Relaxed crystal structures

AgCuCdSiTe4 (I-4), relaxed in r2SCAN:
{"group": "I-4", "cell": {"a": 6.307, "c": 11.94}, "sites": [["Ag", "2a", 0, 0, 0], ["Si", "2b", 0, 0, 0.5], ["Cu", "2c", 0, 0.5, 0.25], ["Cd", "2d", 0, 0.5, 0.75], ["Te", "8g", 0.2498, 0.2147, 0.6236]]}
